Relaxed structures: P-3m1 La2O2Se(01-11) on Pm-3m BaSnO3(100)

2 cells of La2O2Se(01-11) on 4 of BaSnO3(100), with [2-1-10] along [010]; the film is strained by +3.4% and +1.2% in the plane and −1.1% along its normal. The learned potential PET-MAD placed the film on the substrate, for up to three pairs of terminations. DFT then relaxed up to 6 Å on each side of the interface, with the rest of the substrate held and the rest of the film rigid, and the same atoms of each slab alone.

The interface (20 Ba, 24 La, 84 O, 12 Se and 20 Sn atoms), relaxed in r2SCAN+rVV10:
160
Lattice="4.1233 0 0 0 16.4931 0 0 0 50.4" pbc="T T F"
O 2.059 2.06 6.578
O 2.059 6.183 6.578
O 2.059 10.307 6.578
O 2.059 14.43 6.578
Ba 0.001 -0.001 6.702
Ba 0.001 4.122 6.702
Ba 0.001 8.245 6.702
Ba 0.001 12.369 6.702
O 0 2.06 8.639
Sn 2.061 2.059 8.617
O 2.062 4.122 8.639
O 0 6.183 8.639
Sn 2.061 6.183 8.617
O 2.062 8.245 8.639
O 0 10.306 8.639
Sn 2.061 10.306 8.617
O 2.062 12.368 8.639
O 0 14.43 8.639
Sn 2.061 14.429 8.617
O 2.062 16.491 8.639
O 2.061 2.062 10.688
Ba 4.121 4.12 10.717
O 2.061 6.185 10.688
Ba 4.121 8.244 10.717
O 2.061 10.309 10.688
Ba 4.121 12.367 10.717
O 2.061 14.432 10.688
Ba 4.121 16.49 10.717
O 2.062 0 12.751
O 0 2.062 12.751
Sn 2.062 2.062 12.751
O 2.062 4.123 12.751
O 0 6.185 12.751
Sn 2.062 6.185 12.751
O 2.062 8.246 12.751
O 0 10.308 12.751
Sn 2.062 10.308 12.751
O 2.062 12.37 12.751
O 0 14.431 12.751
Sn 2.062 14.431 12.751
Ba 0 0 14.813
O 2.062 2.062 14.813
Ba 0 4.123 14.813
O 2.062 6.185 14.813
Ba 0 8.246 14.813
O 2.062 10.308 14.813
Ba 0 12.37 14.813
O 2.062 14.431 14.813
O 2.062 0 16.875
O 0 2.062 16.875
Sn 2.062 2.062 16.875
O 2.062 4.123 16.875
O 0 6.185 16.875
Sn 2.062 6.185 16.875
O 2.062 8.246 16.875
O 0 10.308 16.875
Sn 2.062 10.308 16.875
O 2.062 12.37 16.875
O 0 14.431 16.875
Sn 2.062 14.431 16.875
Ba 0 0 18.936
O 2.062 2.062 18.936
Ba 0 4.123 18.936
O 2.062 6.185 18.936
Ba 0 8.246 18.936
O 2.062 10.308 18.936
Ba 0 12.37 18.936
O 2.062 14.431 18.936
O 2.037 0.003 21.033
Sn 2.024 2.068 20.989
O 4.085 2.059 20.986
O 2.052 4.125 20.97
O 0.018 6.188 20.99
Sn 2.079 6.181 20.996
O 2.088 8.249 21.033
O 0.039 10.306 20.986
Sn 2.1 10.315 20.99
O 2.073 12.371 20.97
Sn 2.045 14.428 20.996
O 4.106 14.435 20.99
O 1.936 2.165 23.049
O 2.189 10.41 23.05
Ba 4.092 4.154 23.068
O 2.117 6.095 23.053
Ba 0.084 8.223 23.07
Ba 0.032 12.402 23.068
O 2.008 14.341 23.054
Ba 4.04 16.47 23.07
O 0.085 6.192 24.923
O 4.038 14.439 24.924
O 2.05 0.007 25.034
O 2.075 8.255 25.035
O 3.9 2.023 25.134
Sn 1.844 2.063 25.064
Sn 2.153 6.204 25.121
O 0.226 10.27 25.135
Sn 2.282 10.31 25.064
Sn 1.971 14.451 25.121
O 1.921 4.117 25.438
O 2.205 12.364 25.437
O 1.499 1.744 27.109
O 2.628 9.99 27.109
La 3.515 0.648 27.476
La 0.612 8.894 27.475
Se 2.797 6.457 27.731
Se 1.331 14.704 27.731
La 1.156 3.959 27.862
La 2.976 12.206 27.859
O 3.367 2.905 28.644
O 0.76 11.152 28.644
O 3.262 0.188 29.891
O 0.868 8.434 29.891
La 2.97 7.369 30.675
La 1.157 15.615 30.675
Se 1.044 4.882 30.808
Se 3.085 13.129 30.807
La 3.208 2.397 30.952
La 0.922 10.644 30.951
O 1.144 1.29 31.716
O 2.987 9.537 31.715
O 3.094 6.872 33.032
O 1.032 15.118 33.032
La 1.032 5.759 33.781
La 3.093 14.005 33.781
Se 3.094 3.279 33.934
Se 1.033 11.525 33.934
La 1.039 0.79 34.089
La 3.1 9.037 34.089
O 1.036 7.926 34.842
O 3.098 16.172 34.842
O 1.032 5.258 36.16
O 3.094 13.504 36.16
La 3.093 4.145 36.909
La 1.032 12.392 36.909
Se 1.033 1.665 37.062
Se 3.094 9.912 37.062
La 1.039 7.423 37.218
La 3.1 15.67 37.218
O 3.098 6.312 37.971
O 1.036 14.558 37.971
O 3.094 3.644 39.288
O 1.032 11.89 39.288
La 1.03 2.551 39.977
La 3.092 10.797 39.977
Se 3.092 0.058 40.16
Se 1.03 8.304 40.16
La 3.095 5.843 40.37
La 1.034 14.09 40.37
O 1.035 4.734 41.086
O 3.096 12.981 41.086
O 1.033 2 42.269
O 3.095 10.246 42.269
La 3.091 0.971 43.014
La 1.03 9.218 43.014
La 1.034 4.189 43.394
Se 3.093 6.758 43.412
La 3.096 12.435 43.394
Se 1.032 15.004 43.412
O 3.097 3.132 43.871
O 1.036 11.378 43.871

The strained slab of P-3m1 La2O2Se(01-11) alone (24 La, 24 O and 12 Se atoms), relaxed in r2SCAN+rVV10:
60
Lattice="4.1233 0 0 0 16.4931 0 0 0 30.24" pbc="T T F"
O 1.037 1.871 6.733
O 3.099 10.118 6.733
La 3.098 0.81 7.204
Se 3.098 6.485 7.179
La 1.037 9.057 7.204
Se 1.036 14.732 7.179
La 1.036 4.04 7.58
La 3.099 12.287 7.58
O 3.099 3.009 8.326
O 1.037 11.256 8.326
O 3.099 0.253 9.52
O 1.038 8.499 9.52
La 3.098 7.389 10.232
La 1.037 15.636 10.232
Se 1.037 4.926 10.451
Se 3.099 13.172 10.451
La 3.099 2.447 10.626
La 1.038 10.693 10.626
O 1.038 1.332 11.335
O 3.1 9.579 11.335
O 3.097 6.922 12.649
O 1.035 15.168 12.649
La 1.035 5.809 13.398
La 3.097 14.056 13.398
Se 3.098 3.329 13.551
Se 1.036 11.576 13.551
La 1.042 0.841 13.706
La 3.103 9.087 13.706
O 1.039 7.976 14.459
O 3.101 16.222 14.459
O 1.035 5.308 15.777
O 3.097 13.555 15.777
La 3.097 4.195 16.526
La 1.035 12.442 16.526
Se 1.036 1.715 16.679
Se 3.098 9.962 16.679
La 1.042 7.473 16.834
La 3.103 15.72 16.834
O 3.101 6.362 17.587
O 1.039 14.609 17.587
O 3.097 3.694 18.905
O 1.035 11.941 18.905
La 1.034 2.601 19.594
La 3.095 10.847 19.594
Se 3.095 0.108 19.777
Se 1.034 8.354 19.777
La 3.099 5.893 19.987
La 1.037 14.14 19.987
O 1.038 4.785 20.703
O 3.1 13.031 20.703
O 1.037 2.05 21.885
O 3.098 10.296 21.885
La 3.095 1.022 22.631
La 1.033 9.268 22.631
La 1.038 4.239 23.011
Se 3.097 6.808 23.029
La 3.099 12.486 23.011
Se 1.035 15.055 23.029
O 3.101 3.182 23.488
O 1.039 11.428 23.488

The interface (20 Ba, 24 La, 84 O, 12 Se and 20 Sn atoms), relaxed in r2SCAN+rVV10:
160
Lattice="4.1233 0 0 0 16.4931 0 0 0 51.2" pbc="T T F"
Sn 2.06 2.06 6.896
O 4.122 2.059 6.877
O 2.064 4.122 6.877
Sn 2.06 6.184 6.896
O 4.122 6.182 6.877
O 2.064 8.245 6.877
Sn 2.06 10.307 6.896
O 4.122 10.305 6.877
O 2.064 12.368 6.877
Sn 2.06 14.43 6.896
O 4.122 14.429 6.877
O 2.064 16.491 6.877
O 2.062 2.061 8.922
Ba 4.122 4.12 8.868
O 2.062 6.184 8.922
Ba 4.122 8.243 8.868
O 2.062 10.307 8.922
Ba 4.122 12.366 8.868
O 2.062 14.43 8.922
Ba 4.122 16.49 8.868
O 0.001 2.061 10.978
Sn 2.062 2.06 10.984
O 2.064 4.122 10.979
O 0.001 6.184 10.978
Sn 2.062 6.183 10.984
O 2.064 8.245 10.979
O 0.001 10.308 10.978
Sn 2.062 10.306 10.984
O 2.064 12.368 10.979
O 0.001 14.431 10.978
Sn 2.062 14.43 10.984
O 2.064 16.491 10.979
Ba 0 0 13.038
O 2.062 2.062 13.038
Ba 0 4.123 13.038
O 2.062 6.185 13.038
Ba 0 8.246 13.038
O 2.062 10.308 13.038
Ba 0 12.37 13.038
O 2.062 14.431 13.038
O 2.062 0 15.1
O 0 2.062 15.1
Sn 2.062 2.062 15.1
O 2.062 4.123 15.1
O 0 6.185 15.1
Sn 2.062 6.185 15.1
O 2.062 8.246 15.1
O 0 10.308 15.1
Sn 2.062 10.308 15.1
O 2.062 12.37 15.1
O 0 14.431 15.1
Sn 2.062 14.431 15.1
Ba 0 0 17.162
O 2.062 2.062 17.162
Ba 0 4.123 17.162
O 2.062 6.185 17.162
Ba 0 8.246 17.162
O 2.062 10.308 17.162
Ba 0 12.37 17.162
O 2.062 14.431 17.162
O 2.062 0 19.223
O 0 2.062 19.223
Sn 2.062 2.062 19.223
O 2.062 4.123 19.223
O 0 6.185 19.223
Sn 2.062 6.185 19.223
O 2.062 8.246 19.223
O 0 10.308 19.223
Sn 2.062 10.308 19.223
O 2.062 12.37 19.223
O 0 14.431 19.223
Sn 2.062 14.431 19.223
Ba 0.022 0.001 21.26
O 2.105 2.047 21.283
Ba 0.013 4.124 21.25
O 2.051 6.199 21.281
Ba 4.101 8.248 21.26
O 2.017 10.297 21.283
Ba 4.109 12.371 21.251
O 2.072 14.446 21.283
O 2.092 0.005 23.347
O 0.079 2.056 23.315
O 2.085 4.122 23.271
O 4.105 6.203 23.303
O 2.03 8.252 23.344
O 4.041 10.303 23.313
O 2.038 12.37 23.275
O 0.017 14.448 23.308
Sn 2.139 2.062 23.363
Sn 2.048 6.19 23.358
Sn 1.981 10.308 23.362
Sn 2.074 14.436 23.362
Ba 0.101 4.132 25.166
Ba 4.055 8.239 25.249
Ba 4.018 12.376 25.17
Ba 0.069 16.487 25.247
O 2.274 2.109 25.433
O 1.991 6.144 25.422
O 1.841 10.352 25.428
O 2.132 14.394 25.428
O 0.787 3.669 27.682
O 3.285 11.915 27.682
La 2.803 2.571 28.109
La 1.27 10.819 28.115
Se 0.925 0.063 28.293
Se 3.142 8.307 28.289
La 1.006 5.855 28.497
La 3.059 14.103 28.486
O 2.939 4.825 29.236
O 1.131 13.071 29.232
O 2.979 2.071 30.486
O 1.089 10.318 30.485
La 0.939 0.976 31.233
La 3.127 9.223 31.234
Se 0.996 6.734 31.396
Se 3.07 14.979 31.393
La 3.017 4.263 31.562
La 1.05 12.513 31.56
O 0.951 3.155 32.305
O 3.117 11.402 32.303
O 0.999 0.475 33.617
O 3.061 8.722 33.617
La 0.999 7.609 34.366
La 3.061 15.856 34.366
Se 3.062 5.129 34.52
Se 1 13.376 34.52
La 1.006 2.641 34.675
La 3.067 10.887 34.675
O 3.065 1.529 35.428
O 1.003 9.776 35.428
O 0.999 7.108 36.745
O 3.061 15.354 36.745
La 3.061 5.995 37.495
La 0.999 14.242 37.495
Se 1 3.515 37.648
Se 3.062 11.762 37.648
La 3.067 1.027 37.803
La 1.006 9.273 37.803
O 3.065 8.162 38.556
O 1.003 16.409 38.556
O 3.061 5.494 39.874
O 0.999 13.741 39.874
La 0.998 4.401 40.563
La 3.059 12.647 40.563
Se 3.059 1.908 40.745
Se 0.998 10.154 40.745
La 3.062 7.693 40.956
La 1.001 15.94 40.956
O 1.002 6.585 41.671
O 3.064 14.831 41.671
O 1.001 3.85 42.854
O 3.062 12.096 42.854
La 3.058 2.822 43.6
La 0.997 11.068 43.6
Se 0.999 0.362 43.997
La 1.002 6.039 43.979
Se 3.061 8.608 43.997
La 3.063 14.286 43.979
O 3.065 4.982 44.457
O 1.003 13.229 44.457
